Relaxed crystal structures

Cd(OH)2 (Cmc21), relaxed in r2SCAN+D4:
{"group": "Cmc2_1", "cell": {"a": 3.483, "b": 11.294, "c": 4.879}, "sites": [["Cd", "4a", 0, 0.1798, 0], ["O", "4a", 0, 0.8142, -0.0093], ["O", "4a", 0, 0.5568, -0.0077], ["H", "4a", 0, 0.8998, 1.0013], ["H", "4a", 0, 0.5173, 0.8126]]}

CdZn(OH)4 (Cc), relaxed in r2SCAN+D4:
{"group": "Cc", "cell": {"a": 6.341, "b": 9.945, "c": 6.575, "beta": 120.79}, "sites": [["Cd", "4a", 0, 0.1513, 0], ["Zn", "4a", -0.0001, 0.1538, 0.5107], ["O", "4a", 0.8748, -0.0149, 0.175], ["O", "4a", 0.3064, 0.9828, 0.1716], ["O", "4a", 0.1152, 0.2639, 0.3312], ["O", "4a", 0.1357, 0.2804, 0.803], ["H", "4a", 0.6981, -0.0132, 0.0945], ["H", "4a", 0.3189, 0.9917, 0.324], ["H", "4a", 0.0074, 0.3433, 0.2718], ["H", "4a", 0.0357, 0.3618, 0.7544]]}

LiCd(OH)3 (R3c), relaxed in r2SCAN+D4:
{"group": "R3c", "cell": {"a": 5.627, "c": 14.986}, "sites": [["Cd", "6a", 0, 0, 0], ["Li", "6a", 0, 0, 0.1956], ["O", "18b", 0.3023, 0.9825, 0.2615], ["H", "18b", 0.1679, 0.8928, 0.3083]]}

LiCdF3 (R3c), relaxed in r2SCAN+D4:
{"group": "R3c", "cell": {"a": 5.348, "c": 13.7}, "sites": [["Li", "6a", 0, 0, 0], ["Cd", "6a", 0, 0, 0.22], ["F", "18b", 0.0105, 0.3968, 0.2649]]}

CuCd(OH)4 (P21), relaxed in r2SCAN+D4:
{"group": "P2_1", "cell": {"a": 6.499, "b": 4.706, "c": 6.404, "beta": 114.31}, "sites": [["Cd", "2a", 0.2762, 0, 0.7757], ["Cu", "2a", 0.2927, -0.0004, 0.289], ["O", "2a", 0.6085, 0.2423, 0.8974], ["O", "2a", 0.6234, 0.2255, 0.4608], ["O", "2a", 0.8231, 0.7479, 0.9787], ["O", "2a", 0.9104, 0.699, 0.5866], ["H", "2a", 0.6976, 0.0643, 0.9251], ["H", "2a", 0.718, 0.0601, 0.5209], ["H", "2a", 0.0221, 0.2912, 0.9914], ["H", "2a", 0.0222, 0.5508, 0.6149]]}

CdZn(OH)4 (P21), no spin, relaxed in r2SCAN+D4:
{"group": "P2_1", "cell": {"a": 6.591, "b": 4.787, "c": 6.443, "beta": 118.74}, "sites": [["Cd", "2a", 0.2538, 0, 0.7534], ["Zn", "2a", 0.3358, 0.0284, 0.291], ["O", "2a", 0.598, 0.2432, 0.9036], ["O", "2a", 0.6355, 0.216, 0.4705], ["O", "2a", 0.8407, 0.7618, 1.0134], ["O", "2a", 0.9124, 0.6976, 0.6136], ["H", "2a", 0.6944, 0.075, 0.9367], ["H", "2a", 0.7484, 0.0681, 0.5449], ["H", "2a", 0.006, 0.2416, 0.968], ["H", "2a", 0.0212, 0.5517, 0.7055]]}
